Relaxed point defects in CsBiS2 (R-3m)

Each is one defect in a periodic cell, named by the atoms that it adds and removes. Nearby atoms may have rearranged, and its site needn't be the most stable one. Unless it was free, the lattice is the bulk crystal's, which may come from another functional.

S in place of one Cs atom (Bi12Cs11S25, charge +2, atomic moments summing to 0.6 μB), loosely relaxed in r2SCAN+rVV10:
48
Lattice="-8.3061 2.3978 -8.0632 -2.0765 -8.3922 -8.0632 -10.3827 1.1989 8.0632" pbc="T T T"
Bi -10.358 -3.567 -12.077
S -10.382 -6.006 -10.489
S -6.193 -5.999 -10.541
S -12.492 -2.36 -10.498
S -8.281 -2.377 -10.549
Cs -16.833 -4.775 -8.052
Cs -8.25 -4.752 -8.057
Cs -4.074 -4.878 -8
Cs -12.465 -4.787 -8.049
Cs -10.278 -1.182 -8.016
S -8.255 -7.167 -5.6
S -14.567 -3.618 -5.602
S -6.13 -3.536 -5.552
S -12.391 -0.142 -5.564
S -4.139 -7.23 -5.496
S -18.727 -3.591 -5.482
S -10.373 -3.61 -5.542
S -8.321 0.048 -5.504
Bi -14.719 -5.9 -4.272
Bi -10.221 -6.068 -4.132
Bi -12.429 -2.244 -4.057
Bi -4.325 -2.499 -4.021
Bi -16.696 -2.431 -3.965
Bi -8.367 -2.372 -3.966
Bi -14.507 1.159 -3.954
Bi -6.297 1.205 -3.979
Bi -10.281 1.257 -3.991
Bi -6.184 -6.064 -3.942
S -16.506 2.35 -2.589
S -8.339 -4.82 -2.501
S -14.512 -1.155 -2.463
S -10.402 -1.266 -2.447
S -6.242 -1.22 -2.442
S -12.516 2.417 -2.442
S -12.464 -5.246 -2.304
S -1.701 -0.97 -2.276
S -12.928 -6.917 -1.245
Cs -6.29 -3.624 0.006
Cs -12.467 -0.005 0.027
Cs -8.305 -0.021 0.009
Cs -16.683 0.152 0.01
Cs -10.439 -3.697 0.075
Cs -4.048 -0.029 0.058
S -8.328 -2.406 2.489
S -14.557 1.212 2.493
S -10.378 1.185 2.48
S -12.439 -2.381 2.565
Bi -10.247 -1.224 3.921

S in place of one Cs atom (Bi12Cs11S25, charge -2, atomic moments summing to 0.6 μB), relaxed in r2SCAN+rVV10:
48
Lattice="-8.3061 2.3978 -8.0632 -2.0765 -8.3922 -8.0632 -10.3827 1.1989 8.0632" pbc="T T T"
Bi -10.391 -3.595 -12.003
S -6.16 -6.007 -10.53
S -12.435 -2.315 -10.476
S -8.281 -2.331 -10.531
S -10.389 -5.999 -10.44
Cs -4.001 -5.062 -8.065
Cs -17.019 -4.812 -8.054
Cs -8.241 -4.759 -8.088
Cs -12.502 -4.725 -8.064
Cs -10.165 -0.855 -8.076
Cs -6.384 -0.935 -8.065
S -14.623 -3.579 -5.654
S -8.191 -7.193 -5.646
S -6.253 -3.61 -5.611
S -10.323 -3.5 -5.646
S -12.373 0.049 -5.621
S -4.171 -7.187 -5.376
S -18.695 -3.6 -5.389
S -8.309 -0.019 -5.376
Bi -14.536 -5.991 -4.127
Bi -10.341 -5.973 -4.117
Bi -12.47 -2.395 -4.069
Bi -4.141 -2.391 -4.055
Bi -14.538 1.186 -4.069
Bi -6.23 -5.984 -3.996
Bi -16.625 -2.408 -4.013
Bi -8.298 -2.404 -3.996
Bi -10.427 1.175 -3.952
Bi -6.232 1.191 -3.939
S -12.459 -4.779 -2.691
S -2.071 -1.197 -2.677
S -16.596 2.387 -2.691
S -14.512 -1.187 -2.454
S -8.392 -4.846 -2.445
S -10.445 -1.301 -2.421
S -6.145 -1.22 -2.413
S -12.578 2.395 -2.42
Cs -10.6 -3.943 0.009
Cs -6.23 -3.597 -0.001
Cs -8.266 -0.074 -0.002
Cs -12.524 -0.038 0.022
Cs -3.745 0.014 -0.013
S -8.333 -2.484 2.409
S -10.376 1.202 2.374
S -12.486 -2.467 2.464
S -14.608 1.208 2.464
Bi -10.378 -1.205 3.937
S -10.379 1.198 8.061

S in place of one Bi atom (Bi11Cs12S25, charge +1), relaxed in r2SCAN+rVV10:
48
Lattice="-8.3061 2.3978 -8.0632 -2.0765 -8.3922 -8.0632 -10.3827 1.1989 8.0632" pbc="T T T"
Bi -10.42 -3.698 -12.135
S -12.499 -2.441 -10.565
S -10.362 -5.977 -10.536
S -6.183 -6.02 -10.533
S -8.34 -2.384 -10.522
Cs -16.621 -4.756 -8.083
Cs -6.286 -1.117 -8.051
Cs -12.444 -4.789 -8.03
Cs -8.326 -4.772 -8.032
Cs -14.466 -1.159 -8.043
Cs -10.427 -1.144 -8.046
S -4.087 -7.226 -5.603
S -18.664 -3.584 -5.573
S -14.568 -3.583 -5.578
S -6.245 -3.555 -5.591
S -10.382 -3.537 -5.589
S -12.448 0.086 -5.573
S -8.313 0.052 -5.582
S -8.726 -7.127 -5.444
S -10.389 -6.698 -4.27
Bi -16.585 -2.391 -4.088
Bi -4.211 -2.291 -4.06
Bi -10.351 1.224 -4.055
Bi -6.246 1.155 -4.081
Bi -12.329 -2.553 -4.023
Bi -8.374 -2.5 -4.043
Bi -14.404 1.015 -4.008
Bi -14.549 -5.86 -3.878
Bi -6.237 -5.86 -3.874
S -12.575 -4.747 -2.458
S -8.169 -4.738 -2.45
S -10.41 -1.239 -2.48
S -6.17 -1.17 -2.501
S -2.08 -1.188 -2.495
S -12.479 2.418 -2.476
S -14.548 -1.115 -2.441
Cs -10.37 -3.675 -0.081
Cs -8.297 -0.106 -0.117
Cs -12.429 -7.151 -0.037
Cs -14.552 -3.516 0.031
Cs -12.385 0.056 0.007
Cs -4.166 0.071 0.013
S -12.409 -2.387 2.445
S -14.569 1.187 2.45
S -8.311 -2.459 2.492
S -9.975 1.242 2.62
Bi -10.51 -1.421 4.028
S -8.308 0.273 5.333

Cs in place of one S atom (Bi12Cs13S23, charge +1), loosely relaxed in r2SCAN+rVV10:
48
Lattice="-8.3061 2.3978 -8.0632 -2.0765 -8.3922 -8.0632 -10.3827 1.1989 8.0632" pbc="T T T"
Bi -10.374 -3.227 -12.565
S -6.464 -6.061 -10.541
S -12.471 -2.468 -10.521
S -8.403 -2.394 -10.468
Cs -10.387 -5.097 -9.794
Cs -16.701 -4.844 -8.088
Cs -10.494 -1.193 -8.073
Cs -7.77 -4.837 -7.646
Cs -12.956 -4.732 -7.648
S -8.29 -0.158 -5.797
S -10.33 -3.73 -5.731
S -8.308 -7.333 -5.572
S -4.052 -7.134 -5.648
S -18.749 -3.481 -5.648
S -12.642 -0.104 -5.643
S -14.773 -3.56 -5.459
S -6.034 -3.505 -5.494
Bi -10.062 1.026 -4.154
Bi -6.562 1.056 -4.152
Bi -10.407 -6.031 -4.072
Bi -8.294 -2.596 -4.089
Bi -12.551 -2.399 -4.054
Bi -14.453 1.136 -4.1
Bi -6.059 -6.1 -3.958
Bi -4.166 -2.252 -4.002
Bi -14.667 -6.004 -3.949
Bi -16.739 -2.429 -3.929
S -10.34 -1.222 -2.606
S -6.291 -1.166 -2.55
S -12.409 -4.799 -2.527
S -8.268 -4.845 -2.529
S -14.495 -1.302 -2.49
S -16.638 2.384 -2.471
S -12.206 2.411 -2.502
S -2.045 -1.153 -2.429
Cs -12.408 0.035 -0.155
Cs -14.491 -3.665 -0.125
Cs -10.322 -3.562 -0.109
Cs -16.51 -0.051 -0.06
Cs -12.448 -7.186 -0.047
Cs -6.316 -3.601 -0.047
Cs -4.137 -0.075 0.017
Cs -8.339 -0.097 0.096
S -12.438 -2.248 2.288
S -14.388 1.131 2.447
S -10.403 1.174 2.528
S -8.297 -2.395 2.562
Bi -10.288 -1.126 4.135

Cs in place of one S atom (Bi12Cs13S23, charge +3), relaxed in r2SCAN+rVV10:
48
Lattice="-8.3061 2.3978 -8.0632 -2.0765 -8.3922 -8.0632 -10.3827 1.1989 8.0632" pbc="T T T"
Cs -10.362 -5.98 -16.078
Bi -10.335 -3.193 -12.391
S -6.344 -6.043 -10.553
S -8.409 -2.473 -10.552
S -12.375 -2.426 -10.565
Cs -10.467 -6.043 -10.54
Cs -16.575 -4.793 -8.119
Cs -4.2 -4.814 -8.072
Cs -10.361 -1.187 -8.063
Cs -6.27 -1.229 -8.073
Cs -12.611 -4.678 -7.814
Cs -8.132 -4.694 -7.828
S -12.679 -0.125 -5.704
S -4.139 -7.194 -5.554
S -18.645 -3.57 -5.602
S -8.298 0.016 -5.554
S -8.304 -7.189 -5.549
S -14.563 -3.586 -5.493
S -10.378 -3.594 -5.549
S -6.151 -3.55 -5.499
Bi -10.804 0.958 -4.36
Bi -5.857 1.041 -4.329
Bi -8.315 -2.326 -4.05
Bi -6.174 -6.037 -4.049
Bi -10.254 -5.919 -4.034
Bi -12.571 -2.497 -3.966
Bi -16.678 -2.435 -3.983
Bi -14.68 1.153 -3.967
Bi -14.413 -6.014 -3.946
Bi -4.203 -2.424 -3.924
S -12.476 -4.79 -2.453
S -8.308 -4.795 -2.501
S -14.557 -1.209 -2.459
S -10.329 -1.063 -2.518
S -6.214 -1.109 -2.501
S -16.617 2.383 -2.453
S -12.316 2.377 -2.518
S -2.035 -1.173 -2.445
Cs -10.363 -3.565 -0.055
Cs -6.305 -3.64 -0.093
Cs -12.422 0.023 -0.104
Cs -4.134 0.017 0
Cs -8.282 -0.19 0.25
S -12.451 -2.241 2.39
S -14.397 1.129 2.389
S -10.392 1.193 2.524
S -8.312 -2.426 2.57
Bi -10.339 -1.082 4.116

Cs in place of one S atom (Bi12Cs13S23, charge -1), loosely relaxed in r2SCAN+rVV10:
48
Lattice="-8.3061 2.3978 -8.0632 -2.0765 -8.3922 -8.0632 -10.3827 1.1989 8.0632" pbc="T T T"
S -6.489 -6.052 -10.51
S -12.687 -2.346 -10.408
Cs -10.32 -4.617 -10.278
S -8.083 -2.256 -10.324
Cs -16.541 -4.856 -8.095
Cs -10.485 -1.208 -8.067
Cs -12.726 -4.76 -7.745
Cs -7.958 -4.817 -7.694
S -8.315 -0.165 -5.752
S -4.412 -7.435 -5.691
S -10.354 -3.678 -5.667
S -8.361 -7.312 -5.567
S -18.464 -3.648 -5.643
S -12.655 -0.121 -5.639
Bi -2.122 -5.887 -5.481
S -14.632 -3.627 -5.463
S -6.046 -3.558 -5.523
Bi -10.095 1.034 -4.095
Bi -6.553 0.995 -4.072
Bi -14.474 1.146 -4.083
Bi -14.622 -6.04 -3.977
Bi -10.424 -6.05 -4.012
Bi -8.296 -2.592 -4.037
Bi -12.511 -2.423 -4.021
Bi -4.091 -2.391 -3.972
Bi -6.1 -6.088 -3.927
Bi -16.705 -2.453 -3.882
S -12.404 -4.787 -2.464
S -8.311 -4.846 -2.496
S -14.444 -1.267 -2.453
S -10.316 -1.272 -2.541
S -6.362 -1.219 -2.499
S -12.241 2.398 -2.473
S -2.071 -1.194 -2.366
S -16.568 2.435 -2.433
Cs -14.605 -3.669 -0.148
Cs -10.316 -3.539 -0.068
Cs -4.303 -0.14 -0.052
Cs -12.378 0.062 -0.117
Cs -18.661 3.558 -0.051
Cs -6.446 -3.608 0.052
Cs -8.396 0.026 0.067
Cs -16.363 0.06 0.065
S -12.396 -2.005 2.416
S -14.369 1.161 2.519
S -8.331 -2.361 2.582
S -10.426 1.211 2.572
Bi -10.333 -1.212 4.205

Cs in place of one S atom (Bi12Cs13S23, charge -3), loosely relaxed in r2SCAN+rVV10:
48
Lattice="-8.3061 2.3978 -8.0632 -2.0765 -8.3922 -8.0632 -10.3827 1.1989 8.0632" pbc="T T T"
Bi -10.286 -3.64 -11.793
S -12.53 -2.364 -10.501
S -8.212 -2.253 -10.477
S -6.021 -5.978 -10.44
Cs -10.387 -1.278 -8.181
Cs -8.342 -4.814 -8.147
Cs -20.73 -4.777 -8.035
Cs -16.788 -4.76 -7.908
Cs -12.6 -4.447 -7.824
S -12.988 -0.314 -5.786
S -6.197 -3.554 -5.686
S -8.253 -7.192 -5.607
S -10.33 -3.525 -5.597
S -3.975 -7.035 -5.5
S -14.621 -3.595 -5.498
S -8.041 0.104 -5.456
Bi -10.629 1.036 -5.467
S -18.589 -3.53 -5.388
Bi -4.054 -2.353 -4.196
Bi -14.539 -6.029 -4.08
Bi -10.34 -5.968 -4.073
Bi -6.168 -5.967 -3.994
Bi -16.603 -2.386 -3.968
Bi -8.242 -2.339 -4.021
Bi -12.403 -2.379 -3.928
Bi -14.505 1.255 -3.94
Bi -6.205 1.304 -3.627
S -8.292 -4.777 -2.57
S -12.4 -4.816 -2.483
S -6.149 -1.285 -2.465
S -2.062 -1.197 -2.48
S -16.582 2.472 -2.481
S -14.4 -1.113 -2.371
Cs -9.639 1.663 -2.355
S -10.303 -1.539 -2.337
S -12.728 2.678 -2.33
Cs -6.46 -3.735 -0.151
Cs -4.21 0.045 -0.079
Cs -12.257 0.159 -0.115
Cs -16.516 0.1 0.046
Cs -10.399 -3.772 0.12
Cs -14.369 -3.522 0.072
Cs -8.092 -0.315 0.192
S -12.283 -2.058 2.306
S -10.204 1.301 2.344
S -14.225 1.115 2.363
S -8.313 -2.465 2.571
Bi -10.41 -1.177 3.951

Cs in place of one S atom (Bi12Cs13S23, charge +2, atomic moments summing to 0.6 μB), loosely relaxed in r2SCAN+rVV10:
48
Lattice="-8.3061 2.3978 -8.0632 -2.0765 -8.3922 -8.0632 -10.3827 1.1989 8.0632" pbc="T T T"
Bi -10.303 -3.172 -12.502
S -6.399 -6.075 -10.589
S -12.434 -2.481 -10.543
S -8.444 -2.457 -10.502
Cs -10.668 -5.461 -10.136
Cs -20.727 -4.794 -8.066
Cs -16.673 -4.82 -8.064
Cs -10.437 -1.226 -8.111
Cs -7.966 -4.743 -7.795
Cs -12.843 -4.683 -7.621
S -8.383 -0.12 -5.713
S -8.322 -7.266 -5.574
S -4.056 -7.203 -5.58
S -10.328 -3.705 -5.646
S -18.698 -3.474 -5.616
S -12.52 -0.024 -5.642
S -6.095 -3.532 -5.528
S -14.707 -3.534 -5.446
Bi -10.519 0.901 -4.309
Bi -6.313 1.043 -4.225
Bi -10.306 -5.988 -4.081
Bi -8.288 -2.537 -4.081
Bi -6.068 -6.081 -3.989
Bi -14.624 -6.032 -3.96
Bi -4.179 -2.324 -4.002
Bi -14.569 1.195 -4.015
Bi -12.576 -2.507 -3.932
Bi -16.717 -2.432 -3.936
S -10.358 -1.206 -2.563
S -6.228 -1.145 -2.562
S -12.441 -4.78 -2.485
S -8.245 -4.819 -2.508
S -14.501 -1.25 -2.457
S -16.599 2.363 -2.467
S -12.277 2.425 -2.478
S -2.02 -1.156 -2.441
Cs -14.53 -3.648 -0.064
Cs -10.306 -3.573 -0.086
Cs -6.251 -3.577 -0.056
Cs -12.389 0.046 -0.134
Cs -16.573 -0.017 -0.015
Cs -4.116 0.017 -0.015
Cs -8.299 -0.144 0.157
S -12.406 -2.215 2.301
S -14.344 1.092 2.439
S -10.342 1.183 2.531
S -8.255 -2.392 2.573
Bi -10.302 -1.083 4.1

Cs in place of one S atom (Bi12Cs13S23, charge -2, atomic moments summing to 0.6 μB), loosely relaxed in r2SCAN+rVV10:
48
Lattice="-8.3061 2.3978 -8.0632 -2.0765 -8.3922 -8.0632 -10.3827 1.1989 8.0632" pbc="T T T"
Bi -10.183 -3.685 -11.846
S -6.075 -5.966 -10.456
S -12.464 -2.415 -10.515
S -8.209 -2.285 -10.462
Cs -10.385 -1.255 -8.16
Cs -8.313 -4.8 -8.071
Cs -16.746 -4.767 -7.959
Cs -12.614 -4.476 -7.804
S -12.922 -0.268 -5.747
S -8.251 -7.19 -5.596
S -6.183 -3.56 -5.647
S -10.342 -3.537 -5.593
S -3.989 -6.999 -5.538
S -14.619 -3.589 -5.506
S -18.588 -3.54 -5.453
S -8.05 0.048 -5.528
Bi -10.551 1.099 -5.454
Bi -4.077 -2.347 -4.162
Bi -14.543 -6.03 -4.072
Bi -10.348 -5.975 -4.053
Bi -6.152 -5.965 -3.983
Bi -16.539 -2.355 -3.958
Bi -8.244 -2.346 -3.992
Bi -12.389 -2.39 -3.942
Bi -14.502 1.265 -3.949
Bi -6.212 1.414 -3.759
S -12.409 -4.815 -2.489
S -8.293 -4.789 -2.539
S -6.221 -1.195 -2.459
S -2.059 -1.188 -2.476
S -16.6 2.462 -2.489
S -10.325 -1.504 -2.361
S -14.434 -1.137 -2.402
S -12.697 2.612 -2.362
Cs -9.622 1.65 -2.294
Cs -6.398 -3.696 -0.152
Cs -4.201 0.031 -0.086
Cs -12.309 0.098 -0.081
Cs -12.409 -7.164 -0.006
Cs -14.407 -3.518 0.042
Cs -16.498 0.076 0.034
Cs -10.417 -3.733 0.097
Cs -8.115 -0.3 0.242
S -12.367 -2.133 2.378
S -14.278 1.134 2.39
S -10.255 1.271 2.375
S -8.333 -2.471 2.558
Bi -10.422 -1.188 3.981

Bi in place of one S atom (Bi13Cs12S23, charge -1), loosely relaxed in r2SCAN+rVV10:
48
Lattice="-8.3061 2.3978 -8.0632 -2.0765 -8.3922 -8.0632 -10.3827 1.1989 8.0632" pbc="T T T"
Bi -10.394 -3.572 -12.094
S -12.463 -2.386 -10.573
S -6.231 -6.064 -10.532
S -8.364 -2.365 -10.534
Bi -10.403 -6.004 -10.293
Cs -16.625 -4.811 -8.092
Cs -10.427 -1.211 -8.067
Cs -8.306 2.396 -8.059
Cs -12.672 -4.659 -7.917
Cs -8.109 -4.681 -7.925
S -12.656 -0.115 -5.668
S -8.305 -7.198 -5.603
S -4.174 -7.163 -5.64
S -18.65 -3.573 -5.611
S -10.385 -3.594 -5.602
S -6.148 -3.552 -5.575
S -8.292 -0.036 -5.639
S -14.637 -3.585 -5.531
Bi -6.203 -5.986 -4.06
Bi -12.489 -2.382 -4.054
Bi -8.29 -2.373 -4.062
Bi -4.08 -2.356 -4.1
Bi -14.535 1.165 -4.055
Bi -10.387 1.203 -4.075
Bi -14.549 -6.016 -4.044
Bi -10.385 -5.999 -4.031
Bi -16.67 -2.431 -4.008
Bi -6.216 1.178 -4.029
S -10.381 -1.208 -2.552
S -12.466 2.402 -2.551
S -12.445 -4.805 -2.482
S -8.296 -4.792 -2.504
S -14.519 -1.19 -2.465
S -6.219 -1.206 -2.51
S -2.061 -1.191 -2.463
S -16.612 2.413 -2.482
Cs -6.299 -3.636 -0.07
Cs -12.326 0.074 -0.095
Cs -14.489 -3.575 -0.019
Cs -10.4 -3.603 -0.031
Cs -16.57 0.027 -0.018
Cs -4.183 -0.034 -0.003
Cs -8.293 -0.255 0.146
S -12.407 -2.223 2.386
S -14.358 1.153 2.386
S -8.345 -2.493 2.533
S -10.331 1.228 2.47
Bi -10.409 -1.198 4.018

Bi in place of one Cs atom (Bi13Cs11S24, charge +2), loosely relaxed in r2SCAN+rVV10:
48
Lattice="-8.3061 2.3978 -8.0632 -2.0765 -8.3922 -8.0632 -10.3827 1.1989 8.0632" pbc="T T T"
Bi -10.371 -3.611 -12.123
S -10.385 -5.996 -10.552
S -6.239 -5.992 -10.56
S -12.484 -2.409 -10.551
S -8.309 -2.406 -10.56
Cs -12.467 -4.804 -8.067
Cs -8.276 -4.777 -8.065
Cs -16.632 -4.773 -8.034
Cs -4.135 -4.817 -8.038
Cs -10.383 -1.199 -8.037
Cs -6.24 -1.17 -8.038
S -8.305 -7.208 -5.584
S -4.11 -7.227 -5.607
S -18.706 -3.606 -5.582
S -14.513 -3.606 -5.556
S -10.397 -3.589 -5.585
S -6.15 -3.55 -5.56
S -8.314 0.053 -5.605
S -12.55 -0.052 -5.535
Bi -14.616 -5.952 -4.182
Bi -10.268 -5.928 -4.179
Bi -6.235 1.215 -4.059
Bi -6.188 -6.05 -3.999
Bi -4.296 -2.48 -4.046
Bi -16.696 -2.445 -4.002
Bi -12.473 -2.295 -4.028
Bi -8.335 -2.335 -3.999
Bi -14.454 1.137 -4.028
Bi -10.259 1.271 -4.036
S -8.305 -4.796 -2.54
S -14.514 -1.185 -2.487
S -10.379 -1.21 -2.497
S -6.252 -1.214 -2.488
S -12.468 2.407 -2.497
S -12.446 -4.978 -2.363
S -16.765 2.502 -2.361
S -1.895 -1.095 -2.329
Cs -10.375 -3.625 0.029
Cs -6.289 -3.631 -0.025
Cs -12.447 0.008 -0.007
Cs -8.317 -0.002 -0.003
Cs -4.153 0.001 0.025
S -12.46 -2.383 2.497
S -8.303 -2.373 2.507
S -14.522 1.191 2.497
S -10.391 1.195 2.487
Bi -10.387 -1.289 3.88
Bi -10.37 1.208 7.026

Cs in place of one Bi atom (Bi22Cs24S46, charge -2), relaxed in r2SCAN+rVV10:
92
Lattice="10.3827 10.79 0 12.4592 -2.3978 8.0632 12.4592 -4.7955 -8.0632" pbc="T T T"
S 10.412 -3.631 -5.602
S 14.55 -3.606 -5.602
S 12.441 -0.031 -5.635
S 16.665 -0.034 -5.615
S 20.762 0.044 -5.576
S 18.696 3.599 -5.594
S 22.847 3.602 -5.579
Bi 12.455 -2.409 -4.056
Bi 10.386 1.184 -4.052
Bi 14.531 1.199 -4.073
Bi 16.594 4.801 -4.052
Bi 8.286 -2.391 -4.01
Bi 16.615 -2.396 -4.025
Bi 20.771 -2.395 -3.994
Bi 18.689 1.197 -4.042
Bi 22.847 1.212 -4.012
Bi 20.759 4.809 -4.034
Bi 24.925 4.786 -4.035
Bi 29.089 4.791 -4.016
S 12.503 2.354 -2.56
S 16.605 -4.796 -2.473
S 20.688 -4.732 -2.454
S 6.316 -1.226 -2.462
S 10.436 -1.205 -2.478
S 14.542 -1.24 -2.492
S 18.637 -1.162 -2.452
S 8.294 2.308 -2.5
S 16.548 2.366 -2.513
S 20.753 2.41 -2.467
S 24.89 2.435 -2.467
S 29.037 2.379 -2.532
S 14.528 5.976 -2.474
S 18.701 5.979 -2.464
S 22.837 5.992 -2.489
S 22.861 -1.165 -2.433
Cs 12.486 0.129 -0.061
Cs 18.531 3.502 -0.063
Cs 27.103 3.525 -0.07
Cs 12.438 7.23 -0.052
Cs 14.479 -3.631 0.043
Cs 18.611 -3.571 0.022
Cs 22.812 -3.638 -0.007
Cs 27.031 -3.618 -0.006
Cs 8.373 -0.027 0.013
Cs 16.524 -0.018 0.013
Cs 20.731 0.023 0.002
Cs 24.95 0.044 0.003
Cs 29.152 -0.024 -0.026
Cs 6.319 3.617 -0.016
Cs 14.471 3.627 -0.018
Cs 22.832 3.626 0.038
Cs 8.365 7.23 -0.047
Cs 16.613 7.195 -0.003
Cs 20.789 7.161 0.047
Cs 4.314 0.097 0.058
Cs 10.36 3.471 0.055
Cs 31.042 3.67 0.065
S 20.46 4.59 2.339
S 12.447 -2.014 2.392
S 27.074 1.137 2.45
S 22.844 1.182 2.434
S 25.24 4.632 2.352
S 16.56 -2.41 2.473
S 20.759 -2.418 2.461
S 18.627 1.125 2.464
S 6.296 1.232 2.508
S 14.55 1.291 2.496
S 12.408 4.804 2.472
S 16.53 4.825 2.457
S 29.107 4.816 2.527
S 14.524 8.411 2.459
S 18.697 8.413 2.47
S 10.34 1.246 2.556
Bi 14.519 -1.197 4.049
Bi 18.684 -1.189 4.047
Bi 12.459 2.415 4.046
Bi 16.618 2.39 4.013
Bi 20.783 2.397 4.011
Bi 24.914 2.41 3.992
Bi 14.556 5.99 4.005
Bi 18.717 5.98 4.018
Cs 22.842 5.997 4.03
Bi 26.969 6.01 4.04
Bi 10.387 -1.21 4.069
S 12.458 0.019 5.625
S 16.676 0.077 5.595
S 14.544 3.619 5.598
S 18.743 3.612 5.585
S 14.843 -3.388 5.72
S 22.857 3.217 5.667
S 20.445 7.359 5.708
Cs 22.852 8.366 8.021
